Relaxed crystal structures

Ca3V5O12 (Ia-3d), relaxed in r2SCAN:
{"group": "Ia-3d", "cell": {"a": 12.4}, "sites": [["Ca", "24c", 0.125, 0, 0.25], ["V", "16a", 0, 0, 0], ["V", "24d", 0.375, 0, 0.25], ["O", "96h", 0.0335, 0.0498, 0.6516]]}

Fe5Si3O12 (Cc), relaxed in r2SCAN:
{"group": "Cc", "cell": {"a": 16.538, "b": 11.7, "c": 11.689, "beta": 134.87}, "sites": [["Fe", "4a", 0, 0.0015, 0], ["Fe", "4a", 0.0011, 0.4988, 0.5013], ["Fe", "4a", 0.0054, 0.1245, 0.2595], ["Fe", "4a", 0.1258, 0.2416, 0.622], ["Fe", "4a", 0.2435, 0.4947, 0.8679], ["Fe", "4a", 0.248, 0.2514, 0.9967], ["Fe", "4a", 0.251, 0.2504, 0.5], ["Fe", "4a", 0.2571, 0.0073, 0.1323], ["Fe", "4a", 0.3755, 0.2483, 0.3718], ["Fe", "4a", 0.4915, 0.1253, 0.244], ["Si", "4a", 0.1251, 0.2512, 0.1269], ["Si", "4a", 0.2482, 0.0009, 0.3729], ["Si", "4a", 0.2533, 0.4993, 0.6278], ["Si", "4a", 0.3751, 0.2495, 0.8755], ["Si", "4a", 0.4997, 0.1247, 0.7482], ["Si", "4a", 0.5, 0.3747, 0.2476], ["O", "4a", 0.0341, 0.3417, 0.98], ["O", "4a", 0.0374, 0.1579, 0.0952], ["O", "4a", 0.0548, 0.0366, 0.8958], ["O", "4a", 0.0549, 0.4666, 0.2128], ["O", "4a", 0.0923, 0.2148, 0.7848], ["O", "4a", 0.0916, 0.2855, 0.3955], ["O", "4a", 0.157, 0.0547, 0.6916], ["O", "4a", 0.1598, 0.4465, 0.6241], ["O", "4a", 0.1945, 0.0935, 0.4093], ["O", "4a", 0.1977, 0.4104, 0.9812], ["O", "4a", 0.2135, 0.3094, 0.3065], ["O", "4a", 0.2154, 0.1977, 0.1243], ["O", "4a", 0.2846, 0.3056, 0.8756], ["O", "4a", 0.2859, 0.1946, 0.6937], ["O", "4a", 0.3019, 0.0909, 0.0178], ["O", "4a", 0.3095, 0.4056, 0.5968], ["O", "4a", 0.3409, 0.0532, 0.3747], ["O", "4a", 0.3441, 0.4424, 0.3073], ["O", "4a", 0.4076, 0.2127, 0.5997], ["O", "4a", 0.4081, 0.2834, 0.2095], ["O", "4a", 0.4437, 0.4646, 0.1005], ["O", "4a", 0.4456, 0.0346, 0.7871], ["O", "4a", 0.4628, 0.1572, 0.0202], ["O", "4a", 0.4664, 0.3413, 0.913]]}

Mn5Si3O12 (C2/c), relaxed in r2SCAN:
{"group": "C2/c", "cell": {"a": 11.894, "b": 16.569, "c": 10.251, "beta": 125.19}, "sites": [["Mn", "4a", 0, 0, 0], ["Mn", "4b", 0, 0.5, 0], ["Mn", "4c", 0.25, 0.25, 0], ["Mn", "4d", 0.25, 0.25, 0.5], ["Mn", "4e", 0, 0.1231, 0.25], ["Mn", "4e", 0, 0.6271, 0.25], ["Mn", "8f", 0.0637, 0.3097, 0.1266], ["Mn", "8f", 0.1932, 0.0604, 0.8684], ["Si", "8f", 0.0697, 0.189, 0.6296], ["Si", "8f", 0.1878, 0.4335, 0.3857], ["Si", "8f", 0.2455, 0.1229, 0.2375], ["O", "8f", 0.0163, 0.0966, 0.6218], ["O", "8f", 0.0381, 0.2609, 0.9101], ["O", "8f", 0.0956, 0.4019, 0.6179], ["O", "8f", 0.1006, 0.2036, 0.4947], ["O", "8f", 0.1075, 0.4943, 0.9146], ["O", "8f", 0.1333, 0.3424, 0.3912], ["O", "8f", 0.1401, 0.0473, 0.1949], ["O", "8f", 0.1532, 0.0457, 0.4678], ["O", "8f", 0.1545, 0.4313, 0.2073], ["O", "8f", 0.1714, 0.1944, 0.2713], ["O", "8f", 0.2072, 0.192, 0.8151], ["O", "8f", 0.2338, 0.3546, 0.9037]]}

Gd3In5O12 (Ia-3d), relaxed in BEEF-vdW:
{"group": "Ia-3d", "cell": {"a": 13.279}, "sites": [["Gd", "24c", 0.125, 0, 0.25], ["In", "16a", 0, 0, 0], ["In", "24d", 0.375, 0, 0.25], ["O", "96h", 0.0211, 0.0624, 0.6523]]}
